Relaxed structures: NiGa on AlAs(110)

The contact is strained to fit the semiconductor's face, in one or more orientations, and the learned potential PET-MAD chose the terminations. DFT then relaxed each cell, with the semiconductor's middle held.

A periodic cell with two interfaces (Al39As39Ga41Ni40), relaxed in r2SCAN:
159
Lattice="4.0138 5.6763 0 -8.0275 5.6763 0 -1.0399 3.5674 40.6335" pbc="T T T"
Al -2.007 2.838 0
Al 2.007 2.838 0
As -4.014 4.257 0
As 0 4.257 0
Al -2.007 8.514 0
As -4.014 9.934 0
Al -4.014 5.676 2.007
Al 0 5.676 2.007
As -6.021 7.095 2.007
As -2.007 7.095 2.007
As 2.007 7.095 2.007
Al -4.014 11.353 2.007
Al -2.007 2.838 4.014
As -4.014 4.257 4.014
As 0 4.257 4.014
Al -6.021 8.515 4.014
Al -2.007 8.514 4.014
As -4.014 9.934 4.014
Al -4.014 5.676 6.021
Al 0 5.676 6.021
As -6.021 7.095 6.021
As -2.007 7.095 6.021
As 2.007 7.095 6.021
Al -4.014 11.353 6.021
Al -2.002 2.81 8.042
As -4.026 4.182 7.95
As -0.01 4.255 8.025
Al -2.043 8.514 8.04
Al -6.014 8.551 8.004
As -4.008 9.977 8.076
Al -4.035 5.646 9.869
As -2.025 7.018 10.007
As -5.951 7.138 9.981
Al 0.001 5.632 10.063
As 1.985 7.09 10.066
Al -3.969 11.438 10.085
As -4.06 4.359 11.935
As 0.153 4.058 11.964
Al -5.714 8.511 12.008
Al -2.086 2.811 12.106
Ga -2.734 7.305 12.321
As -4.186 10.41 12.313
Ni -4.328 5.989 13.772
Ga 0.165 5.596 13.944
Ni -3.981 8.525 13.881
Ga 2.821 6.412 13.95
Al -1.272 9.275 13.987
Ni -0.585 3.099 14.114
Ga -2.478 4.604 14.165
Ga -6.291 7.486 14.234
Ni -3.011 10.892 14.213
Ni 0.914 7.854 14.281
Ni -1.744 6.971 14.351
Ga 0.885 3.653 16.044
Ni -7.844 6.954 16.04
Ga -4.486 10.218 15.959
Ni -3.829 4.073 16.136
Ni -1.125 5.092 16.147
Ga -5.752 5.557 16.126
Ni 1.572 5.965 16.107
Ga -3.242 6.51 16.08
Ga -1.778 2.699 16.224
Ni -2.481 8.845 16.169
Ga -0.434 7.438 16.252
Ni -5.111 7.969 16.306
Ni -5.818 9.845 18.126
Ni -0.474 3.189 18.241
Ga -2.491 4.588 18.203
Ga 0.202 5.532 18.186
Ni -4.478 6.04 18.167
Ga 2.925 6.488 18.152
Ni -1.831 6.948 18.208
Ga -6.502 7.45 18.191
Ga -1.122 9.327 18.227
Ni -3.112 10.735 18.157
Ni 0.892 7.881 18.262
Ga -3.803 8.405 18.271
Ni -1.143 5.072 20.233
Ga -5.791 5.539 20.236
Ni 1.565 6.005 20.184
Ga -4.481 10.261 20.219
Ga -1.792 2.7 20.314
Ni -3.798 4.13 20.323
Ga -3.143 6.487 20.271
Ni -7.797 6.947 20.257
Ga -0.444 7.433 20.292
Ni -5.162 7.91 20.334
Ni -2.454 8.853 20.29
Ga -7.155 9.323 20.26
Ni -3.146 10.751 22.238
Ga 0.193 5.502 22.294
Ni -4.436 5.985 22.341
Ni -1.774 6.922 22.298
Ga -6.464 7.413 22.349
Ni -5.808 9.76 22.329
Ga -5.162 12.144 22.253
Ni -0.434 3.139 22.411
Ga -2.43 4.558 22.375
Ni 0.861 7.884 22.429
Ga -3.749 8.371 22.356
Ga -1.143 9.291 22.368
Ni 1.554 5.955 24.248
Ga -1.793 11.198 24.319
Ni -3.877 12.571 24.295
Ga -3.04 6.429 24.366
Ni -5.02 7.835 24.377
Ni 0.173 9.73 24.4
Ga -4.467 10.2 24.378
Ni -1.033 4.998 24.499
Ga -0.427 7.376 24.534
Ga 2.154 8.32 24.473
Ni -2.413 8.835 24.536
Ga -7.068 9.266 24.473
Ni -4.4 5.954 26.31
Ga -6.444 7.527 26.305
Ni -3.06 10.837 26.342
Ni -0.546 3.071 26.418
Ga -5.182 11.934 26.355
Ga -2.466 4.505 26.482
Ga 0.357 5.352 26.466
Ni -1.902 6.896 26.461
Ga -3.87 8.523 26.534
Ga -1.145 9.37 26.638
Al -3.137 6.368 28.5
Al -3.087 11.859 28.516
As -0.985 7.797 28.594
As -4.927 13.561 28.607
Al 1.079 6.474 28.657
As -5.117 7.837 28.706
Al -1.027 3.619 30.601
As -3.055 4.983 30.551
Al -1.05 9.236 30.602
As -3.035 10.638 30.635
As -7.05 10.703 30.633
Al -5.065 9.289 30.669
Al -3.047 6.391 32.581
Al 0.976 6.431 32.627
As -5.049 7.815 32.625
As -1.042 7.819 32.607
Al -3.046 12.092 32.61
As -5.045 13.522 32.596
Al -1.04 3.567 34.613
As -3.047 4.986 34.613
Al -5.054 9.244 34.613
Al -1.04 9.244 34.613
As -7.061 10.663 34.613
As -3.047 10.663 34.613
Al -3.047 6.406 36.62
Al 0.967 6.406 36.62
As -5.054 7.825 36.62
As -1.04 7.825 36.62
Al -3.047 12.082 36.62
As -5.054 13.501 36.62
Al -1.04 3.567 38.627
As -3.047 4.986 38.627
Al -5.054 9.244 38.627
Al -1.04 9.244 38.627
As -7.061 10.663 38.627
As -3.047 10.663 38.627

A periodic cell with two interfaces (Al28As28Ga27Ni28), relaxed in r2SCAN:
111
Lattice="4.0138 5.6763 0 -4.0138 5.6763 0 1.2425 -0.0434 42.6347" pbc="T T T"
Al -2.007 2.838 0
Al 2.007 2.838 0
As 0 4.257 0
As 0 9.934 0
Al 0 5.676 2.007
Al 4.014 5.676 2.007
As -2.007 7.095 2.007
As 2.007 7.095 2.007
Al 2.007 2.838 4.014
As 0 4.257 4.014
Al 2.007 8.515 4.014
As 0 9.934 4.014
Al 0 5.676 6.021
Al 4.014 5.676 6.021
As -2.007 7.095 6.021
As 2.007 7.095 6.021
Al 2.001 2.831 8.019
As 0.006 4.256 8.02
Al 2.007 8.517 8.036
As -0.012 9.927 8.039
Al 0.021 5.714 9.99
As -2.029 7.035 9.981
Al 3.968 5.663 10.053
As 2.009 7.133 10.062
Al 2.02 2.741 11.975
As 0.097 4.37 12.033
Al 2.103 8.591 12.055
As 0.062 10.018 12.145
Ni -0.093 2.657 13.819
Ni -0.382 8.346 13.839
Ga -2.224 6.723 14.004
Ni -0.115 5.579 14.062
Ni 3.691 5.603 14.103
Ni -2.259 4.074 14.227
Ga 1.779 7.152 14.189
Ga 1.79 4.187 14.269
Ga -0.241 1.375 16.043
Ga -0.451 4.038 15.951
Ga -0.194 7.053 16.023
Ga -0.013 9.727 15.989
Ni 1.805 5.586 16.148
Ni 1.769 2.764 16.202
Ni -2.214 5.671 16.211
Ni -0.207 5.57 18.033
Ni -0.223 2.761 18.123
Ga -2.241 4.159 18.135
Ga 1.774 4.181 18.147
Ni 3.761 5.57 18.056
Ga 1.774 7.058 18.067
Ni -0.251 8.421 18.133
Ga -2.243 6.98 18.194
Ni 1.769 8.408 20.146
Ga -0.247 1.318 20.195
Ni 1.767 2.744 20.162
Ga -0.248 4.186 20.181
Ni 1.758 5.593 20.175
Ga -0.243 6.988 20.198
Ga -0.241 9.854 20.187
Ni -2.266 5.59 20.282
Ga 1.759 4.157 22.227
Ga 1.756 7.018 22.242
Ni -0.238 2.764 22.257
Ga -2.255 4.141 22.251
Ni -0.271 5.575 22.283
Ni 3.759 5.574 22.292
Ga -2.259 7.032 22.278
Ni -0.229 8.438 22.271
Ni -2.28 5.564 24.245
Ni 1.733 5.574 24.203
Ni 1.696 2.797 24.313
Ga -0.298 6.998 24.335
Ga 3.718 7 24.331
Ni 1.694 8.463 24.322
Ga -0.292 4.18 24.462
Ga -0.295 9.856 24.47
Ga 1.695 1.328 26.237
Ga 1.694 6.988 26.23
Ni -0.354 2.657 26.484
Ga 1.72 4.125 26.465
Ni -0.349 8.336 26.497
Ga 1.72 9.797 26.472
Ni -0.217 5.56 26.582
Ni 3.807 5.566 26.595
Al -2.835 5.615 28.625
Al 1.169 5.622 28.621
As -0.829 7.106 28.575
As 3.185 7.1 28.566
Al -0.754 2.813 30.598
As 1.247 4.207 30.612
Al -0.756 8.496 30.601
As 1.251 9.881 30.616
Al -2.768 5.636 32.605
Al 1.243 5.636 32.603
As -0.763 7.053 32.593
As 3.252 7.05 32.591
Al -0.76 2.792 34.602
As 1.246 4.216 34.609
Al -0.761 8.47 34.603
As 1.247 9.891 34.61
Al -2.771 5.633 36.614
Al 1.243 5.633 36.614
As -0.764 7.052 36.614
As 3.249 7.052 36.614
Al -0.764 2.795 38.621
As 1.243 4.214 38.621
Al -0.764 8.471 38.621
As 1.243 9.89 38.621
Al -2.771 5.633 40.628
Al 1.243 5.633 40.628
As -0.764 7.052 40.628
As 3.249 7.052 40.628

A periodic cell with two interfaces (Al39As39Ga32Ni39), relaxed in r2SCAN:
149
Lattice="0 5.6763 0 -12.0413 0 0 0.973 2.8084 38.4757" pbc="T T T"
Al -10.034 2.838 0
Al -6.021 2.838 0
Al -2.007 2.838 0
As -8.027 4.257 0
As -4.014 4.257 0
As 0 4.257 0
As -10.034 1.419 2.007
As -6.021 1.419 2.007
As -2.007 1.419 2.007
Al -8.027 5.676 2.007
Al -4.014 5.676 2.007
Al 0 5.676 2.007
Al -10.034 2.838 4.014
Al -6.021 2.838 4.014
Al -2.007 2.838 4.014
As -8.027 4.257 4.014
As -4.014 4.257 4.014
As 0 4.257 4.014
As -10.034 1.419 6.021
As -6.021 1.419 6.021
As -2.007 1.419 6.021
Al -8.027 5.676 6.021
Al -4.014 5.676 6.021
Al 0 5.676 6.021
Al -10.073 2.847 8.043
Al -6.024 2.845 8.01
Al -1.98 2.845 8.047
As -8.044 4.204 7.965
As -4.006 4.208 7.97
As -0.006 4.306 8.103
Al -8.042 5.679 9.874
Al -4.014 5.681 9.883
As -6.029 1.392 9.967
As -10.021 1.446 10.06
As -2.038 1.448 10.07
Al -0.009 5.697 10.184
As -8.277 4.59 12.064
As -3.802 4.567 12.063
Al -6.034 1.874 12.401
Al -9.335 2.002 12.379
Al -2.733 2.019 12.388
As -0.013 4.742 12.513
Ni -6.037 4.796 12.63
Ni -7.67 3.15 13.745
Ni -7.848 6.227 13.666
Ni -4.213 6.22 13.661
Ni -4.421 3.149 13.771
Ni -10.63 3.42 13.888
Ni -1.418 3.425 13.893
Ni -10.611 6.118 13.881
Ni -1.447 6.116 13.891
Ga -6.054 1.818 15.04
Ga -6.054 4.755 14.993
Ga -9.146 1.915 15.205
Ga -2.922 1.914 15.198
Ga 0 1.913 15.187
Ga -9.061 4.729 15.195
Ga -3.013 4.728 15.181
Ga 0.008 4.792 15.38
Ni -7.494 3.315 16.465
Ni -4.614 3.314 16.451
Ni -7.539 6.155 16.501
Ni -4.568 6.152 16.47
Ni -1.487 3.332 16.642
Ni -10.548 3.33 16.681
Ni -10.487 6.174 16.703
Ni -1.547 6.168 16.669
Ga -6.058 1.905 17.915
Ga -3.104 1.922 17.93
Ga -6.053 4.729 17.904
Ga -3.107 4.727 17.94
Ga -8.946 1.92 18.003
Ga -0.014 1.902 18.024
Ga -8.95 4.727 18
Ga -0.013 4.753 18.059
Ni -4.58 3.318 19.337
Ni -4.588 6.162 19.279
Ni -1.597 6.171 19.342
Ni -10.496 3.315 19.394
Ni -7.461 3.331 19.438
Ni -1.608 3.326 19.362
Ni -10.501 6.163 19.399
Ni -7.459 6.15 19.412
Ga -3.094 1.893 20.722
Ga -0.067 1.909 20.72
Ga -0.07 4.738 20.745
Ga -3.099 4.755 20.746
Ga -8.991 1.907 20.795
Ga -5.96 1.872 20.793
Ga -8.999 4.738 20.772
Ga -5.939 4.778 20.817
Ni -10.589 3.317 22.076
Ni -1.625 3.35 22.141
Ni -10.575 6.162 22.099
Ni -1.623 6.153 22.094
Ni -7.435 3.34 22.172
Ni -4.453 3.319 22.199
Ni -7.521 6.155 22.18
Ni -4.345 6.148 22.345
Ga -0.079 1.855 23.415
Ga -5.982 1.933 23.514
Ga -9.061 4.704 23.476
Ga -0.167 4.79 23.535
Ga -9.054 1.907 23.604
Ga -5.88 4.725 23.601
Ga -2.969 1.963 23.659
Ga -3.02 4.711 23.955
Ni -10.657 3.353 24.718
Ni -10.621 6.079 24.82
Ni -7.564 6.076 24.821
Ni -7.447 3.36 24.857
Ni -1.313 3.221 24.997
Ni -4.618 6.35 25.026
Al -9.086 4.75 26.145
Al -6.024 4.791 26.238
Al -0.884 5.369 26.17
As -2.687 7.189 26.197
As 0.453 1.934 26.29
As -6.426 7.456 26.315
Al -2.99 2.851 28.294
As -5.054 4.232 28.434
As -1.027 4.34 28.449
Al -11.132 2.86 28.536
As -9.021 4.104 28.502
Al -6.962 2.714 28.553
Al -9.075 5.617 30.44
Al -5.01 5.659 30.44
As -3.052 7.14 30.383
Al -1.076 5.692 30.468
As -11.076 7.039 30.463
As -7.056 6.985 30.51
Al -11.068 2.808 32.455
Al -7.055 2.808 32.455
Al -3.041 2.808 32.455
As -9.061 4.227 32.455
As -5.048 4.227 32.455
As -1.034 4.227 32.455
Al -9.061 5.647 34.462
Al -5.048 5.647 34.462
Al -1.034 5.647 34.462
As -11.068 7.066 34.462
As -7.055 7.066 34.462
As -3.041 7.066 34.462
Al -11.068 2.808 36.469
Al -7.055 2.808 36.469
Al -3.041 2.808 36.469
As -9.061 4.227 36.469
As -5.048 4.227 36.469
As -1.034 4.227 36.469
